Relaxed surfaces of MnMoIr6 (P-6m2)

Miller indices refer to the conventional cell with roughly a = 5.5 Å, c = 4.3 Å. A slab's termination, or an adsorbate's site, needn't be the most stable one. Unless it was free, the lattice is the bulk crystal's, which may come from another functional.

A (0001) slab (36 Ir, 6 Mn and 6 Mo atoms), relaxed in r2SCAN+rVV10 with the first 16 atoms held:
48
Lattice="5.4605 0 0 0 9.4652 0 0 0 25.4615" pbc="T T F"
Ir 1.36 0.785 11.643
Ir 4.101 0.785 11.643
Mn 0 3.152 11.643
Ir 2.73 3.162 11.643
Ir 1.37 5.518 11.643
Ir 4.09 5.518 11.643
Ir 0 7.895 11.643
Mn 2.73 7.884 11.643
Ir 0 1.588 13.819
Mo 2.73 1.58 13.819
Ir 1.357 3.939 13.819
Ir 4.104 3.939 13.819
Mo 0 6.313 13.819
Ir 2.73 6.32 13.819
Ir 1.373 8.672 13.819
Ir 4.087 8.672 13.819
Mn 0 3.163 7.236
Mn 2.73 7.895 7.236
Ir 1.381 0.816 7.345
Ir 4.08 0.816 7.345
Ir 2.73 3.124 7.339
Ir 1.349 5.548 7.345
Ir 4.111 5.548 7.345
Ir 0 7.857 7.339
Ir 0 1.587 9.475
Mo 2.73 1.582 9.464
Ir 1.363 3.947 9.471
Ir 4.097 3.947 9.471
Mo 0 6.315 9.464
Ir 2.73 6.32 9.475
Ir 1.367 8.68 9.471
Ir 4.094 8.68 9.471
Ir 1.344 0.776 15.995
Ir 4.117 0.776 15.995
Mn 0 3.154 16.003
Ir 2.73 3.179 15.997
Ir 1.387 5.509 15.995
Ir 4.074 5.509 15.995
Ir 0 7.912 15.997
Mn 2.73 7.886 16.003
Ir 0 1.626 18.135
Mo 2.73 1.575 18.061
Ir 1.336 3.922 18.138
Ir 4.124 3.922 18.138
Mo 0 6.308 18.061
Ir 2.73 6.359 18.135
Ir 1.394 8.655 18.138
Ir 4.066 8.655 18.138

A (10-10) slab (24 Ir, 4 Mn and 4 Mo atoms, net moment 0.2 μB), relaxed in r2SCAN+rVV10 with the first 16 atoms held:
32
Lattice="4.3526 0 0 0 5.4605 0 0 0 31.9322" pbc="T T F"
Ir 0 1.37 12.023
Ir 0 4.09 12.023
Mo 2.176 0 12.818
Ir 2.176 2.73 12.825
Ir 0 0 14.4
Mn 0 2.73 14.389
Ir 2.176 1.373 15.177
Ir 2.176 4.087 15.177
Ir 0 1.36 16.755
Ir 0 4.101 16.755
Ir 2.176 0 17.558
Mo 2.176 2.73 17.55
Mn 0 0 19.122
Ir 0 2.73 19.133
Ir 2.176 1.357 19.91
Ir 2.176 4.104 19.91
Ir 0 1.339 7.424
Ir 0 4.121 7.424
Ir 2.176 0 8.069
Mo 2.176 2.73 8.095
Mn 0 0 9.698
Ir 0 2.73 9.694
Ir 2.176 1.356 10.44
Ir 2.176 4.104 10.44
Ir 0 1.365 21.486
Ir 0 4.096 21.486
Mo 2.176 0 22.312
Ir 2.176 2.73 22.274
Ir 0 0 23.937
Mn 0 2.73 23.867
Ir 2.176 1.348 24.519
Ir 2.176 4.112 24.519

A (20-21) slab (60 Ir, 10 Mn and 10 Mo atoms), relaxed in r2SCAN+rVV10 with the first 16 atoms held:
80
Lattice="10.2761 0 0 -2.9016 10.5351 0 0 0 23.2484" pbc="T T F"
Ir 5.075 1.405 11.446
Ir 3.624 6.672 11.446
Ir -0.057 1.401 11.454
Ir -0.786 4.047 11.455
Mn 4.352 4.037 11.45
Ir -1.508 6.668 11.454
Ir -2.236 9.314 11.455
Mn 2.902 9.304 11.45
Ir 2.509 2.124 11.802
Mo 7.647 2.117 11.799
Ir 1.788 4.742 11.802
Ir 6.917 4.748 11.79
Ir 1.058 7.392 11.802
Mo 6.196 7.385 11.799
Ir 0.337 10.009 11.802
Ir 5.466 10.015 11.79
Mn 2.983 0.832 7.23
Mn 1.532 6.1 7.23
Ir 8.029 0.781 7.408
Ir 2.119 3.424 7.371
Ir 7.285 3.455 7.412
Ir 6.578 6.049 7.408
Ir 0.668 8.691 7.371
Ir 5.834 8.723 7.412
Ir 0.356 1.508 7.672
Ir 5.515 1.526 7.676
Mo 4.716 4.145 7.665
Ir -0.377 4.169 7.675
Ir -1.095 6.776 7.672
Ir 4.064 6.794 7.676
Ir -1.828 9.437 7.675
Mo 3.265 9.412 7.665
Ir 3.63 2.431 9.365
Ir 8.761 2.422 9.368
Ir 2.909 5.052 9.369
Mn 8.06 5.068 9.382
Ir 2.179 7.699 9.365
Ir 7.311 7.689 9.368
Ir 1.458 10.319 9.369
Mn 6.609 10.335 9.382
Ir 1.789 0.501 9.71
Ir 6.919 0.486 9.738
Mo 1.04 3.131 9.682
Ir 6.187 3.144 9.738
Ir 0.338 5.768 9.71
Ir 5.468 5.754 9.738
Mo -0.41 8.399 9.682
Ir 4.736 8.411 9.738
Ir 1.387 0.385 13.547
Ir 6.531 0.391 13.513
Mn 0.676 3.023 13.517
Ir 5.804 3.023 13.511
Ir -0.064 5.653 13.547
Ir 5.08 5.658 13.513
Mn -0.775 8.29 13.517
Ir 4.354 8.291 13.511
Mo 3.977 1.103 13.901
Ir 9.083 1.111 13.914
Ir 3.231 3.732 13.858
Ir 8.365 3.713 13.915
Mo 2.526 6.371 13.901
Ir 7.632 6.379 13.914
Ir 1.781 9 13.858
Ir 6.915 8.981 13.915
Ir 6.441 4.612 15.55
Ir 4.99 9.88 15.55
Ir 2.098 2.021 15.585
Ir 1.384 4.62 15.588
Ir 0.647 7.288 15.585
Ir -0.066 9.887 15.588
Mn 7.286 2.012 15.733
Mn 5.835 7.279 15.733
Mo 0.311 0.088 15.842
Ir -0.405 2.727 15.844
Mo -1.14 5.356 15.842
Ir -1.856 7.995 15.844
Ir 5.386 0.125 15.875
Ir 4.684 2.668 15.877
Ir 3.935 5.393 15.875
Ir 3.233 7.936 15.877

A (10-11) slab (48 Ir, 8 Mn and 8 Mo atoms), relaxed in r2SCAN+rVV10 with the first 24 atoms held:
64
Lattice="6.983 0 0 2.713 10.0586 0 0 0 26.8626" pbc="T T F"
Ir 6.122 1.114 11.568
Ir 5.048 3.644 11.568
Ir 3.987 6.143 11.568
Ir 2.913 8.673 11.568
Ir 3.692 0.096 12.101
Ir 2.628 2.6 12.1
Ir 1.557 5.126 12.101
Ir 7.476 7.629 12.1
Ir 1.261 0.542 13.16
Mo 7.183 3.061 13.167
Ir 6.109 5.571 13.16
Mo 5.048 8.09 13.167
Ir 4.755 2.026 13.696
Mn 3.692 4.54 13.699
Ir 2.62 7.055 13.696
Mn 8.54 9.569 13.699
Ir 2.335 2.492 14.771
Ir 8.257 4.991 14.771
Ir 7.183 7.522 14.771
Ir 6.122 10.021 14.771
Ir 6.898 1.448 15.303
Ir 5.827 3.974 15.304
Ir 4.763 6.477 15.303
Ir 3.692 9.003 15.304
Mn 4.323 1.852 7.367
Mn 2.188 6.882 7.367
Ir 3.176 4.328 7.472
Ir 8.024 9.358 7.472
Ir 1.868 2.265 8.383
Ir 7.765 4.815 8.391
Ir 6.716 7.295 8.383
Ir 5.63 9.845 8.391
Ir 6.445 1.23 8.88
Ir 5.355 3.787 8.876
Ir 4.31 6.259 8.88
Ir 3.22 8.817 8.876
Mo 2.883 4.199 9.948
Mo 7.731 9.228 9.948
Ir 3.999 1.706 9.963
Ir 1.864 6.735 9.963
Mn 1.577 0.676 10.503
Ir 7.439 3.163 10.473
Mn 6.425 5.705 10.503
Ir 5.304 8.192 10.473
Mo 4.479 1.91 16.354
Ir 3.415 4.428 16.367
Mo 2.344 6.939 16.354
Ir 8.263 9.457 16.367
Ir 2.012 0.86 16.902
Mn 0.985 3.387 16.86
Ir 6.86 5.889 16.902
Mn 5.833 8.416 16.86
Ir 6.571 1.34 18.036
Ir 5.522 3.815 18.034
Ir 4.436 6.369 18.036
Ir 3.387 8.844 18.034
Ir 4.174 0.289 18.479
Ir 3.098 2.817 18.474
Ir 2.039 5.318 18.479
Ir 7.946 7.846 18.474
Mo 1.821 0.78 19.392
Ir 7.666 3.267 19.375
Mo 6.669 5.809 19.392
Ir 5.531 8.296 19.375
